Relaxed structures from a DFT study of C substituting for Si at the coincidence interface of Si-terminated CoSi2(111) with Ti(0001)

They can include metastable forms and reference structures, such as a clean host or a free molecule. Learned potentials proposed many of the starting structures, and made any amorphous part.

A periodic cell (CCo35Si69Ti48), relaxed in r2SCAN with the first 33 atoms held:
153
Lattice="9.3964 3.255 0 -7.5171 6.51 0 0 0 24.5495" pbc="T T T"
Ti -2.582 3.976 19.993
Ti -0.262 5.551 19.993
Ti -2.786 6.772 19.993
Ti 3.938 2.813 20.149
Ti 2.344 4.962 20.149
Ti 5.002 5.268 20.149
Ti 0.181 2.94 20.342
Ti -5.064 4.898 20.342
Ti -0.746 8.461 20.342
Ti 1.876 1.006 20.948
Ti 7.598 4.386 20.948
Ti 1.81 7.652 20.948
Si 1.96 3.298 22.224
Si 5.571 3.313 22.224
Si 3.753 6.433 22.224
Si 0.003 0.008 22.316
Si -1.723 3.297 22.284
Si -3.803 6.368 22.284
Si -0.104 6.634 22.284
Co 3.776 2.086 22.809
Co -1.877 5.433 22.825
Co 1.795 5.466 22.809
Co 5.712 5.491 22.809
Co 0.103 2.148 22.915
Co -5.711 5.361 22.915
Co -0.022 8.79 22.915
Si -3.765 4.341 23.73
Si 0.013 4.343 23.73
Si 3.761 4.348 23.66
Si -1.878 7.614 23.73
Si 1.922 1.044 23.759
Si 7.541 4.407 23.759
Si 1.82 7.592 23.759
Si 3.781 2.164 0.641
Si -1.862 5.431 0.643
Si 1.886 5.429 0.64
Si 5.664 5.439 0.644
Si 0.043 2.178 0.688
Si -5.629 5.408 0.689
Si 0.003 8.701 0.69
Co -3.734 4.342 1.443
Co 3.781 4.344 1.374
Co 0.019 4.351 1.44
Co -1.866 7.595 1.445
Co 1.92 1.081 1.456
Co 7.537 4.363 1.457
Co 1.883 7.582 1.456
Si -1.854 3.271 2.215
Si 1.911 3.262 2.205
Si 5.656 3.262 2.213
Si -7.492 6.509 2.223
Si -3.727 6.504 2.227
Si 0.01 6.508 2.226
Si 3.781 6.504 2.213
Si -3.718 4.34 3.749
Si 0.045 4.345 3.745
Si 3.806 4.344 3.713
Si 1.923 1.081 3.754
Si 7.567 4.338 3.758
Si -1.844 7.599 3.752
Si 1.92 7.588 3.755
Co -1.834 3.255 4.509
Co 1.933 3.257 4.501
Co 5.684 3.261 4.516
Co -7.465 6.493 4.524
Co -3.722 6.504 4.527
Co 0.037 6.513 4.524
Co 3.804 6.505 4.517
Si 0.052 2.164 5.254
Si 3.808 2.169 5.279
Si -5.588 5.412 5.315
Si -1.837 5.422 5.288
Si 1.923 5.422 5.273
Si 5.687 5.424 5.292
Si 0.045 8.678 5.293
Si -1.82 3.255 6.8
Si 1.947 3.253 6.803
Si 5.708 3.259 6.819
Si -7.435 6.474 6.824
Si -3.696 6.505 6.819
Si 0.044 6.5 6.818
Si 3.831 6.505 6.817
Co 0.059 2.151 7.534
Co 3.834 2.159 7.589
Co -1.84 5.414 7.595
Co 1.941 5.435 7.577
Co 5.716 5.439 7.61
Co 0.063 8.661 7.601
Co -5.532 5.395 7.653
Si 1.94 1.08 8.349
Si 0.059 4.325 8.319
Si 3.829 4.343 8.305
Si 7.582 4.322 8.372
Si -1.805 7.571 8.404
Si 1.956 7.6 8.393
Si -3.657 4.317 8.479
Si 0.056 2.136 9.756
Si 3.846 2.143 9.847
Si 1.955 5.445 9.841
Si -5.492 5.396 9.924
Si -1.803 5.4 9.863
Si 5.761 5.417 9.896
Si 0.101 8.643 9.856
Co 0.052 4.34 10.613
Co 3.823 4.34 10.597
Co 1.957 1.079 10.669
Co 7.581 4.263 10.72
Co -1.749 7.538 10.77
Co 2.014 7.647 10.76
Co -3.55 4.272 10.972
Si 5.628 3.223 11.291
Si 1.937 3.293 11.275
Si 3.862 6.475 11.346
Si 0.212 6.372 11.399
Si -3.681 6.622 11.39
Si 0.1 0.082 11.488
Ti -0.655 2.691 12.167
Ti -0.044 8.514 12.602
Ti -1.873 5.358 12.669
C -2.42 3.383 12.833
Ti -5.478 5.569 12.852
Ti 3.687 4.271 13.178
Ti 2.034 1.712 13.274
Ti 6.643 4.556 13.28
Ti 2.152 6.906 13.269
Ti 4.787 1.659 13.363
Ti 0.929 4.549 13.411
Ti 5.107 6.678 13.595
Ti -0.296 0.377 14.089
Ti -1.978 3.638 15.068
Ti -3.358 6.143 15.21
Ti -0.584 6.119 15.192
Ti 6.472 2.261 15.361
Ti 3.243 2.829 15.544
Ti 0.534 2.871 15.461
Ti 2.648 5.503 15.543
Ti 5.331 4.665 15.575
Ti 3.982 7.796 15.636
Ti 1.428 7.933 15.766
Ti 1.668 0.64 15.873
Ti 8.222 4.072 16.384
Ti 0.798 4.862 17.447
Ti -2.838 8.023 17.426
Ti 5.561 6.55 17.494
Ti -2.01 5.381 17.634
Ti 3.698 4.425 17.89
Ti -0.101 7.481 17.895
Ti -1.143 2.709 18.008
Ti -4.71 6.133 18.034
Ti 1.794 2.256 18.153
Ti 6.362 3.742 18.161
Ti 2.686 7.064 18.205
Ti -0.017 0.021 18.95

A periodic cell (CCo35Si69Ti48), relaxed in r2SCAN with the first 33 atoms held:
153
Lattice="9.3964 3.255 0 -7.5171 6.51 0 0 0 24.5495" pbc="T T T"
Ti -2.582 3.976 19.993
Ti -0.262 5.551 19.993
Ti -2.786 6.772 19.993
Ti 3.938 2.813 20.149
Ti 2.344 4.962 20.149
Ti 5.002 5.268 20.149
Ti 0.181 2.94 20.342
Ti -5.064 4.898 20.342
Ti -0.746 8.461 20.342
Ti 1.876 1.006 20.948
Ti 7.598 4.386 20.948
Ti 1.81 7.652 20.948
Si 1.96 3.298 22.224
Si 5.571 3.313 22.224
Si 3.753 6.433 22.224
Si 0.003 0.008 22.316
Si -1.723 3.297 22.284
Si -3.803 6.368 22.284
Si -0.104 6.634 22.284
Co 3.776 2.086 22.809
Co -1.877 5.433 22.825
Co 1.795 5.466 22.809
Co 5.712 5.491 22.809
Co 0.103 2.148 22.915
Co -5.711 5.361 22.915
Co -0.022 8.79 22.915
Si -3.765 4.341 23.73
Si 0.013 4.343 23.73
Si 3.761 4.348 23.66
Si -1.878 7.614 23.73
Si 1.922 1.044 23.759
Si 7.541 4.407 23.759
Si 1.82 7.592 23.759
Si 3.758 2.171 0.64
Si -1.888 5.438 0.642
Si 1.858 5.436 0.642
Si 5.637 5.448 0.642
Si 0.014 2.185 0.687
Si -5.655 5.414 0.687
Si -0.022 8.711 0.687
Co -3.764 4.351 1.443
Co -0.015 4.357 1.442
Co 3.75 4.353 1.374
Co -1.893 7.605 1.443
Co 1.891 1.09 1.451
Co 7.502 4.375 1.454
Co 1.852 7.59 1.453
Si -0.012 0.011 2.208
Si -1.893 3.28 2.227
Si 1.874 3.272 2.199
Si 5.618 3.274 2.21
Si -3.761 6.515 2.221
Si -0.026 6.516 2.223
Si 3.746 6.515 2.209
Si 1.855 1.103 3.746
Si -3.788 4.36 3.747
Si -0.033 4.362 3.746
Si 3.737 4.365 3.712
Si -1.909 7.621 3.748
Si 1.848 7.61 3.749
Si 7.492 4.365 3.751
Co -1.919 3.273 4.53
Co 1.857 3.279 4.493
Co 5.612 3.287 4.514
Co 9.37 3.268 4.5
Co -3.79 6.528 4.518
Co -0.035 6.531 4.522
Co 3.73 6.529 4.511
Si -0.027 2.187 5.244
Si 3.732 2.193 5.266
Si -5.67 5.444 5.288
Si -1.915 5.444 5.283
Si 1.849 5.443 5.271
Si 5.596 5.447 5.316
Si -0.03 8.702 5.281
Si -1.964 3.275 6.827
Si 1.847 3.282 6.791
Si 5.604 3.287 6.813
Si 9.357 3.278 6.792
Si -3.802 6.535 6.812
Si -0.05 6.531 6.813
Si 3.713 6.552 6.812
Co -0.056 2.192 7.525
Co 3.735 2.195 7.569
Co -1.943 5.446 7.591
Co -5.682 5.467 7.603
Co 1.84 5.461 7.577
Co -0.025 8.701 7.59
Co 5.545 5.45 7.659
Si 1.835 1.137 8.341
Si -0.053 4.359 8.307
Si 7.446 4.367 8.347
Si 3.674 4.336 8.396
Si -3.828 4.379 8.416
Si -1.902 7.62 8.362
Si 1.86 7.635 8.395
Si -0.113 2.183 9.735
Si 3.765 2.156 9.816
Si -1.951 5.46 9.841
Si 1.834 5.478 9.8
Si 0.003 8.724 9.832
Si 5.462 5.446 9.938
Si -5.681 5.541 9.875
Co -0.059 4.32 10.612
Co 1.794 1.283 10.667
Co 7.427 4.352 10.691
Co -1.824 7.623 10.723
Co 3.438 4.194 10.813
Co -3.86 4.481 10.798
Co 1.915 7.63 10.779
C 1.683 3.237 11.228
Si 0.031 6.486 11.222
Si -2.069 3.266 11.269
Si -0.048 0.098 11.374
Si 5.472 3.337 11.41
Si -3.71 6.739 11.436
Si 3.697 6.435 11.552
Ti 0.046 2.525 12.374
Ti 1.577 4.899 12.522
Ti -0.076 8.587 12.562
Ti -1.675 5.367 12.735
Ti -5.536 5.748 12.709
Ti 2.576 2.222 12.948
Ti -3.831 3.666 13.348
Ti 6.976 4.711 13.33
Ti 4.195 4.587 13.468
Ti -2.504 8.236 13.467
Ti 2.183 7.242 13.606
Ti -0.23 0.37 14.116
Ti 0.841 3.354 15.019
Ti -1.816 3.778 15.208
Ti -3.066 6.207 15.173
Ti -0.224 6.235 15.156
Ti 1.975 0.807 15.448
Ti 6.753 2.47 15.421
Ti -5.071 4.49 15.486
Ti 3.524 2.974 15.563
Ti 2.636 5.62 15.631
Ti 5.684 4.994 15.769
Ti 1.868 8.368 16.162
Ti -0.725 1.157 16.445
Ti -2.686 8.096 17.439
Ti 0.845 4.73 17.488
Ti -1.893 5.435 17.644
Ti -3.982 3.53 17.751
Ti 3.761 4.379 17.884
Ti -4.754 6.177 17.89
Ti 0.036 7.489 17.866
Ti -1.254 2.794 18.017
Ti 1.894 2.214 18.1
Ti 6.584 3.695 18.126
Ti 2.72 7.018 18.334
Ti -0.006 0.017 18.992

A periodic cell (CCo35Si69Ti48), relaxed in r2SCAN with the first 33 atoms held:
153
Lattice="9.3964 3.255 0 -7.5171 6.51 0 0 0 24.5495" pbc="T T T"
Ti -2.582 3.976 19.993
Ti -0.262 5.551 19.993
Ti -2.786 6.772 19.993
Ti 3.938 2.813 20.149
Ti 2.344 4.962 20.149
Ti 5.002 5.268 20.149
Ti 0.181 2.94 20.342
Ti -5.064 4.898 20.342
Ti -0.746 8.461 20.342
Ti 1.876 1.006 20.948
Ti 7.598 4.386 20.948
Ti 1.81 7.652 20.948
Si 1.96 3.298 22.224
Si 5.571 3.313 22.224
Si 3.753 6.433 22.224
Si 0.003 0.008 22.316
Si -1.723 3.297 22.284
Si -3.803 6.368 22.284
Si -0.104 6.634 22.284
Co 3.776 2.086 22.809
Co -1.877 5.433 22.825
Co 1.795 5.466 22.809
Co 5.712 5.491 22.809
Co 0.103 2.148 22.915
Co -5.711 5.361 22.915
Co -0.022 8.79 22.915
Si -3.765 4.341 23.73
Si 0.013 4.343 23.73
Si 3.761 4.348 23.66
Si -1.878 7.614 23.73
Si 1.922 1.044 23.759
Si 7.541 4.407 23.759
Si 1.82 7.592 23.759
Si 3.771 2.168 0.638
Si -1.874 5.434 0.64
Si 1.873 5.434 0.638
Si 5.65 5.445 0.639
Si 0.03 2.183 0.685
Si -5.64 5.412 0.685
Si -0.009 8.708 0.685
Co -3.748 4.348 1.439
Co 3.765 4.349 1.369
Co 0.005 4.354 1.439
Co -1.878 7.6 1.44
Co 1.908 1.088 1.451
Co 7.518 4.372 1.452
Co 1.868 7.587 1.451
Si 0.006 0.008 2.199
Si -1.872 3.278 2.216
Si 1.894 3.268 2.2
Si 5.636 3.269 2.202
Si -3.742 6.51 2.219
Si -0.007 6.513 2.216
Si 3.764 6.51 2.201
Si 1.895 1.098 3.747
Si -3.749 4.351 3.741
Si 0.014 4.353 3.741
Si 3.769 4.354 3.703
Si 7.523 4.358 3.747
Si -1.874 7.611 3.743
Si 1.885 7.6 3.746
Co 0.01 0.009 4.488
Co -1.869 3.272 4.512
Co 1.902 3.272 4.498
Co 5.639 3.274 4.502
Co -3.748 6.52 4.517
Co 0.005 6.519 4.513
Co 3.769 6.512 4.499
Si 0.017 2.18 5.242
Si 3.77 2.181 5.284
Si -5.631 5.43 5.254
Si -1.871 5.436 5.285
Si 1.889 5.435 5.278
Si 5.648 5.438 5.281
Si 0.006 8.694 5.25
Si 0.014 0.008 6.779
Si -1.859 3.279 6.801
Si 1.907 3.28 6.798
Si 5.638 3.275 6.802
Si -3.742 6.516 6.807
Si 0 6.521 6.803
Si 3.777 6.512 6.799
Co 0.028 2.189 7.526
Co -5.621 5.424 7.547
Co -0.001 8.692 7.54
Co 3.773 2.168 7.607
Co -1.87 5.438 7.603
Co 1.881 5.452 7.595
Co 5.668 5.453 7.602
Si 7.548 4.348 8.343
Si 3.774 4.356 8.295
Si 1.886 1.079 8.358
Si -3.741 4.365 8.397
Si 0.002 4.36 8.371
Si -1.865 7.594 8.393
Si 1.89 7.632 8.357
Si 0.019 2.219 9.725
Si -5.581 5.427 9.779
Si -0.023 8.667 9.754
Si 3.771 2.125 9.88
Si -1.87 5.442 9.881
Si 1.871 5.483 9.857
Si 5.696 5.456 9.869
Co 3.781 4.367 10.593
Co 1.771 1.009 10.722
Co -0.026 4.305 10.741
Co 7.663 4.277 10.691
Co 1.899 7.793 10.724
Co -3.765 4.426 10.796
Co -1.797 7.585 10.784
Si 1.956 3.254 11.263
Si 5.644 3.328 11.314
Si 3.694 6.513 11.335
Si -1.998 3.207 11.427
Si 0.171 6.44 11.424
C -7.48 6.501 11.533
Si -3.735 6.685 11.533
Ti -0.005 1.956 12.301
Ti 0.214 8.789 12.398
Ti -5.827 5.587 12.528
Ti -1.778 5.438 12.757
Ti 3.823 4.386 13.187
Ti -3.995 3.517 13.297
Ti 0.943 4.436 13.332
Ti 2.399 1.768 13.397
Ti 5.052 1.78 13.373
Ti 6.846 4.546 13.417
Ti 1.986 6.866 13.454
Ti -0.176 0.246 14.233
Ti -1.869 3.65 15.132
Ti -3.192 6.138 15.139
Ti -0.369 6.028 15.257
Ti -0.807 8.722 15.348
Ti 4.145 7.664 15.417
Ti 0.674 2.82 15.456
Ti 5.476 4.721 15.548
Ti 2.664 5.389 15.517
Ti 3.459 2.799 15.6
Ti -5.698 7.083 15.893
Ti 1.705 8.015 15.988
Ti 8.327 4.076 16.456
Ti -2.692 7.976 17.434
Ti -3.777 3.286 17.512
Ti 0.925 4.753 17.562
Ti -1.889 5.356 17.641
Ti 3.76 4.411 17.876
Ti -4.604 6.027 17.949
Ti 0.043 7.498 17.924
Ti -1.092 2.699 18.008
Ti 1.872 2.122 18.196
Ti 6.398 3.744 18.165
Ti 2.801 6.994 18.236
Ti -7.486 6.487 18.982

A periodic cell (CCo35Si69Ti48), relaxed in r2SCAN with the first 33 atoms held:
153
Lattice="9.3964 3.255 0 -7.5171 6.51 0 0 0 24.5495" pbc="T T T"
Ti -2.582 3.976 19.993
Ti -0.262 5.551 19.993
Ti -2.786 6.772 19.993
Ti 3.938 2.813 20.149
Ti 2.344 4.962 20.149
Ti 5.002 5.268 20.149
Ti 0.181 2.94 20.342
Ti -5.064 4.898 20.342
Ti -0.746 8.461 20.342
Ti 1.876 1.006 20.948
Ti 7.598 4.386 20.948
Ti 1.81 7.652 20.948
Si 1.96 3.298 22.224
Si 5.571 3.313 22.224
Si 3.753 6.433 22.224
Si 0.003 0.008 22.316
Si -1.723 3.297 22.284
Si -3.803 6.368 22.284
Si -0.104 6.634 22.284
Co 3.776 2.086 22.809
Co -1.877 5.433 22.825
Co 1.795 5.466 22.809
Co 5.712 5.491 22.809
Co 0.103 2.148 22.915
Co -5.711 5.361 22.915
Co -0.022 8.79 22.915
Si -3.765 4.341 23.73
Si 0.013 4.343 23.73
Si 3.761 4.348 23.66
Si -1.878 7.614 23.73
Si 1.922 1.044 23.759
Si 7.541 4.407 23.759
Si 1.82 7.592 23.759
Si 3.764 2.169 0.642
Si -1.876 5.439 0.643
Si 1.869 5.433 0.64
Si 5.641 5.452 0.644
Si 0.02 2.182 0.691
Si -5.647 5.417 0.686
Si -0.02 8.711 0.686
Co 3.758 4.349 1.375
Co -3.752 4.362 1.448
Co 0.002 4.354 1.446
Co -1.885 7.605 1.447
Co 1.86 7.592 1.448
Co 1.9 1.086 1.456
Co 7.499 4.372 1.461
Si -0.008 0.011 2.207
Si -1.879 3.282 2.217
Si 1.887 3.266 2.228
Si 5.625 3.268 2.242
Si -0.013 6.515 2.218
Si 3.758 6.514 2.19
Si -3.749 6.521 2.256
Si 1.873 1.096 3.746
Si 3.757 4.352 3.706
Si -1.887 7.611 3.745
Si 1.865 7.61 3.741
Si 0.02 4.348 3.751
Si -3.762 4.386 3.755
Si 7.484 4.351 3.761
Co -0.018 0.017 4.498
Co 1.91 3.25 4.544
Co -1.882 3.283 4.506
Co -0.013 6.528 4.515
Co 3.751 6.52 4.479
Co 5.597 3.25 4.578
Co -3.763 6.568 4.586
Si -5.652 5.438 5.243
Si -0.014 2.187 5.256
Si -1.881 5.442 5.294
Si 1.871 5.443 5.255
Si 5.636 5.453 5.252
Si -0.011 8.688 5.288
Si 3.751 2.19 5.405
Si -1.886 3.298 6.803
Si 1.889 3.262 6.82
Si 9.355 3.258 6.778
Si -0.009 6.522 6.807
Si 3.759 6.547 6.763
Si 5.626 3.229 6.871
Si -3.747 6.57 6.873
Co -5.65 5.445 7.533
Co -0.02 2.201 7.554
Co 1.857 5.437 7.56
Co 5.645 5.437 7.55
Co -1.894 5.474 7.609
Co -0.014 8.68 7.609
Co 3.742 2.193 8.077
Si 1.779 1.064 8.207
Si 3.751 4.45 8.171
Si -3.764 4.34 8.326
Si 1.905 7.597 8.348
Si 7.544 4.345 8.351
Si -0.028 4.355 8.373
Si -1.807 7.583 8.505
Si 0.077 2.188 9.826
Si 5.683 5.317 9.806
Si 1.885 5.391 9.812
Si -5.545 5.531 9.763
C 4.309 1.843 9.913
Si -1.838 5.362 9.863
Si 0.167 8.623 9.879
Co 2.35 1.444 10.342
Co 3.796 3.726 10.276
Co -3.793 4.335 10.666
Co 7.647 4.274 10.69
Co 2.094 7.583 10.693
Co -0.056 4.295 10.779
Co -1.609 7.507 10.836
Si -3.594 6.682 11.239
Si 5.716 3.244 11.349
Si 3.825 6.094 11.274
Si -2.064 3.164 11.364
Si 1.915 3.46 11.442
Si -7.283 6.569 11.352
Si 0.293 6.363 11.533
Ti -5.317 5.323 12.427
Ti -0.105 2.297 12.591
Ti -1.902 5.368 12.721
Ti 0.149 8.577 12.687
Ti 2.398 1.512 13.167
Ti 3.78 4.195 13.208
Ti 2.335 6.78 13.292
Ti -2.519 8.175 13.321
Ti 6.862 4.549 13.356
Ti 5.314 6.564 13.394
Ti 0.938 4.641 13.525
Ti -7.122 6.58 14.118
Ti -3.434 6.275 15.119
Ti -0.637 6.247 15.175
Ti -2.006 3.825 15.259
Ti 6.484 2.314 15.426
Ti 0.499 2.848 15.407
Ti 4.05 7.745 15.446
Ti 3.196 2.614 15.501
Ti 5.267 4.644 15.539
Ti 2.679 5.382 15.615
Ti 1.506 7.865 15.787
Ti 7.989 4.312 15.904
Ti 1.232 0.451 16.44
Ti 0.756 4.881 17.409
Ti -3.797 3.297 17.498
Ti -2.767 8.133 17.483
Ti -1.913 5.482 17.647
Ti -1.026 2.735 17.93
Ti 3.844 4.288 17.889
Ti -4.613 6.105 18.002
Ti 0.074 7.506 17.975
Ti 1.913 2.349 18.137
Ti 6.565 3.831 18.217
Ti 2.854 7.086 18.151
Ti 1.871 9.752 18.978

A slab (CCo35Si69Ti48, net moment 10.2 μB), relaxed in r2SCAN with the first 33 atoms held:
153
Lattice="9.3964 3.255 0 -7.5171 6.51 0 0 0 35.7" pbc="T T F"
Ti -2.58 3.977 13.349
Ti -0.26 5.552 13.349
Ti -2.784 6.773 13.349
Ti 3.94 2.814 13.506
Ti 2.346 4.963 13.506
Ti 5.004 5.27 13.506
Ti 0.183 2.941 13.698
Ti -5.062 4.899 13.698
Ti -0.744 8.462 13.698
Ti 1.878 1.007 14.305
Ti 7.6 4.387 14.305
Ti 1.812 7.653 14.305
Si -1.721 3.299 15.64
Si 1.962 3.299 15.58
Si 5.573 3.314 15.58
Si -3.801 6.369 15.64
Si 3.755 6.434 15.58
Si -0.102 6.635 15.64
Si 0.005 0.009 15.672
Co 3.778 2.088 16.165
Co -1.875 5.434 16.181
Co 1.797 5.467 16.165
Co 5.714 5.493 16.165
Co 0.105 2.149 16.272
Co -5.709 5.362 16.272
Co -0.02 8.791 16.272
Si 3.763 4.349 17.016
Si 1.924 1.046 17.115
Si -3.763 4.343 17.086
Si 0.015 4.344 17.086
Si 7.544 4.408 17.115
Si -1.876 7.615 17.086
Si 1.822 7.593 17.115
Ti -0.382 2.621 5.882
C -2.206 3.191 6.261
Ti -1.762 5.243 6.253
Ti 1.042 4.901 6.411
Ti 5.227 6.61 6.536
Ti 0.085 7.761 6.538
Ti -2.6 8.135 6.529
Ti 2.21 2.165 6.578
Ti -4.752 6.055 6.653
Ti 2.692 7.301 6.662
Ti 3.941 4.234 6.757
Ti 6.841 4.349 6.81
Ti 0.031 0.227 7.079
Ti -2.062 3.619 8.434
Ti 0.743 3.191 8.61
Ti -0.282 5.988 8.606
Ti -3.011 6.376 8.628
Ti 6.326 2.25 8.749
Ti 2.552 5.495 8.713
Ti 3.467 2.574 8.921
Ti -5.055 4.385 8.916
Ti 5.446 4.851 9.005
Ti 1.586 8.139 9.12
Ti 1.594 0.567 9.195
Ti 8.195 4.249 9.348
Ti -3.732 3.355 11.035
Ti 1.009 4.819 11.028
Ti 4.863 1.747 11.087
Ti 3.757 4.403 11.142
Ti -1.867 5.428 11.054
Ti -0.96 2.832 11.17
Ti -4.628 6.115 11.335
Ti 0.056 7.583 11.301
Ti 1.884 2.202 11.459
Ti 2.828 7.067 11.457
Ti 6.652 3.897 11.599
Ti 0.03 0.046 12.165
Si 3.77 2.166 18.546
Si -1.874 5.433 18.546
Si 1.873 5.435 18.545
Si 5.65 5.444 18.546
Si 0.03 2.181 18.591
Si -5.645 5.413 18.59
Si -0.009 8.705 18.59
Co -3.752 4.348 19.347
Co 3.764 4.347 19.282
Co 0.005 4.355 19.348
Co 1.906 1.086 19.364
Co 7.518 4.366 19.361
Co -1.877 7.597 19.351
Co 1.867 7.587 19.366
Si 0.005 0.006 20.123
Si -1.874 3.275 20.12
Si 1.891 3.266 20.113
Si 5.636 3.265 20.113
Si -3.743 6.509 20.132
Si -0.007 6.512 20.136
Si 3.762 6.509 20.115
Si 3.766 4.348 21.62
Si 1.887 1.091 21.663
Si -3.754 4.344 21.652
Si 7.525 4.348 21.658
Si 0.009 4.352 21.652
Si -1.876 7.601 21.657
Si 1.881 7.601 21.665
Co 0.006 0.005 22.424
Co -1.87 3.262 22.408
Co 1.892 3.265 22.413
Co 5.641 3.263 22.413
Co -3.756 6.511 22.431
Co 0.003 6.52 22.436
Co 3.761 6.511 22.418
Si 0.009 2.178 23.166
Si 3.765 2.175 23.178
Si -5.636 5.425 23.186
Si -1.875 5.427 23.172
Si 1.883 5.429 23.184
Si 5.645 5.431 23.163
Si 0.002 8.689 23.187
Si -1.874 3.26 24.7
Si 1.891 3.26 24.718
Si 5.64 3.255 24.718
Si -7.507 6.509 24.728
Si -3.755 6.518 24.727
Si 0.005 6.523 24.737
Si 3.757 6.511 24.726
Co 0.009 2.177 25.463
Co 3.764 2.174 25.489
Co -5.625 5.423 25.498
Co -1.878 5.428 25.47
Co 1.877 5.422 25.497
Co 5.644 5.425 25.462
Co 0.003 8.695 25.5
Si 7.528 4.356 26.249
Si 1.88 1.085 26.26
Si -3.745 4.332 26.251
Si -0.007 4.338 26.25
Si 3.764 4.348 26.258
Si -1.87 7.595 26.263
Si 1.884 7.596 26.254
Si 0.019 2.166 27.753
Si 3.764 2.173 27.786
Si -5.593 5.399 27.8
Si -1.876 5.444 27.76
Si 1.839 5.406 27.8
Si 5.63 5.419 27.753
Si 0.008 8.734 27.802
Co 1.889 1.075 28.55
Co -3.707 4.31 28.527
Co -0.045 4.314 28.526
Co 3.752 4.345 28.546
Co 7.527 4.401 28.526
Co 1.882 7.596 28.53
Co -1.868 7.608 28.552
Si 1.891 3.253 29.171
Si 5.638 3.255 29.173
Si -3.754 6.517 29.174
Si 0.018 6.525 29.159
Si 3.742 6.518 29.157
Si 1.891 9.744 29.159

A slab (CCo35Si69Ti48, net moment 16.5 μB), relaxed in r2SCAN with the first 33 atoms held:
153
Lattice="9.3964 3.255 0 -7.5171 6.51 0 0 0 35.7" pbc="T T F"
Ti -2.58 3.977 13.349
Ti -0.26 5.552 13.349
Ti -2.784 6.773 13.349
Ti 3.94 2.814 13.506
Ti 2.346 4.963 13.506
Ti 5.004 5.27 13.506
Ti 0.183 2.941 13.698
Ti -5.062 4.899 13.698
Ti -0.744 8.462 13.698
Ti 1.878 1.007 14.305
Ti 7.6 4.387 14.305
Ti 1.812 7.653 14.305
Si -1.721 3.299 15.64
Si 1.962 3.299 15.58
Si 5.573 3.314 15.58
Si -3.801 6.369 15.64
Si 3.755 6.434 15.58
Si -0.102 6.635 15.64
Si 0.005 0.009 15.672
Co 3.778 2.088 16.165
Co -1.875 5.434 16.181
Co 1.797 5.467 16.165
Co 5.714 5.493 16.165
Co 0.105 2.149 16.272
Co -5.709 5.362 16.272
Co -0.02 8.791 16.272
Si 3.763 4.349 17.016
Si 1.924 1.046 17.115
Si -3.763 4.343 17.086
Si 0.015 4.344 17.086
Si 7.544 4.408 17.115
Si -1.876 7.615 17.086
Si 1.822 7.593 17.115
Ti 4.742 1.662 6.498
Ti 3.76 4.339 6.508
Ti 0.947 4.826 6.5
Ti -1.883 5.426 6.533
Ti 5.584 6.534 6.503
Ti 1.876 2.1 6.632
Ti -0.958 2.658 6.593
Ti 6.641 3.832 6.626
Ti -4.745 6.013 6.592
Ti 2.76 7.089 6.623
Ti 0.059 7.61 6.585
Ti 0 0.004 6.835
Ti -2.212 3.779 8.729
Ti -0.289 5.964 8.723
Ti -3.146 6.537 8.726
Ti 3.412 2.718 8.753
Ti 0.625 3.261 8.766
Ti -5.012 4.34 8.764
Ti 5.334 4.851 8.751
Ti 2.527 5.45 8.75
Ti -1.258 8.677 8.757
Ti 1.544 0.58 9.035
Ti 8.118 4.309 9.03
Ti 1.601 8.132 9.018
Ti 4.795 1.743 11.082
Ti 3.763 4.346 11.1
Ti 0.99 4.759 11.082
Ti -1.877 5.434 11.13
Ti 5.5 6.541 11.082
Ti -0.971 2.743 11.267
Ti -4.656 5.994 11.266
Ti 0.002 7.56 11.266
Ti 1.921 2.114 11.479
Ti 6.62 3.872 11.48
Ti 2.745 7.064 11.479
Ti 0.005 0.011 12.13
Si 3.769 2.166 18.545
Si -1.873 5.433 18.545
Si 1.871 5.436 18.545
Si 5.652 5.443 18.545
Si 0.03 2.182 18.592
Si -5.643 5.413 18.591
Si -0.008 8.708 18.591
Co -3.748 4.347 19.346
Co 3.763 4.348 19.278
Co -1.878 7.598 19.349
Co 1.905 1.086 19.366
Co 0.004 4.356 19.351
Co 7.519 4.369 19.363
Co 1.866 7.59 19.365
Si 0.006 0.008 20.127
Si -1.872 3.276 20.125
Si 1.89 3.267 20.111
Si 5.636 3.266 20.105
Si -3.744 6.508 20.129
Si -0.007 6.515 20.135
Si 3.762 6.511 20.102
Si -3.752 4.346 21.65
Si 3.763 4.346 21.614
Si 1.887 1.09 21.664
Si 7.53 4.348 21.662
Si 0.01 4.357 21.656
Si -1.879 7.598 21.654
Si 1.878 7.608 21.663
Co 0.011 0.008 22.434
Co -1.865 3.266 22.419
Co 1.89 3.265 22.412
Co 5.639 3.256 22.401
Co -3.755 6.508 22.428
Co 0.001 6.529 22.438
Co 3.757 6.513 22.397
Si 5.641 5.428 23.134
Si 0.01 2.179 23.186
Si 3.763 2.171 23.171
Si -5.631 5.421 23.195
Si -1.872 5.43 23.187
Si 1.881 5.433 23.174
Si 0.003 8.698 23.199
Si 5.626 3.242 24.701
Si -1.876 3.253 24.71
Si 1.877 3.263 24.713
Si -7.48 6.512 24.736
Si -3.745 6.502 24.724
Si 3.75 6.511 24.695
Si -0.001 6.553 24.739
Co 5.616 5.409 25.418
Co 0.005 2.181 25.504
Co 3.753 2.153 25.479
Co -5.596 5.397 25.516
Co -1.866 5.423 25.496
Co 1.874 5.453 25.48
Co 0.006 8.737 25.519
Si 3.712 4.311 26.211
Si 0.027 4.363 26.249
Si 1.885 1.067 26.261
Si -3.713 4.304 26.257
Si 7.508 4.396 26.272
Si -1.87 7.606 26.253
Si 1.883 7.621 26.269
Si 5.465 5.335 27.624
Si 3.749 2.136 27.796
Si 0.036 2.201 27.785
Si -5.485 5.332 27.811
Si -1.827 5.421 27.779
Si 1.884 5.494 27.792
Si -0.009 8.795 27.813
Co 1.883 0.981 28.548
Co 3.711 4.32 28.521
Co -1.848 7.601 28.531
Co -3.43 4.016 28.584
Co 0.001 4.336 28.559
Co 7.397 4.824 28.612
Co 1.903 7.74 28.559
C -1.591 3.438 28.777
Si -0.167 0.166 29.228
Si 1.876 3.208 29.209
Si 5.634 3.262 29.179
Si -3.696 6.41 29.205
Si 0.06 6.542 29.177
Si 3.739 6.521 29.2
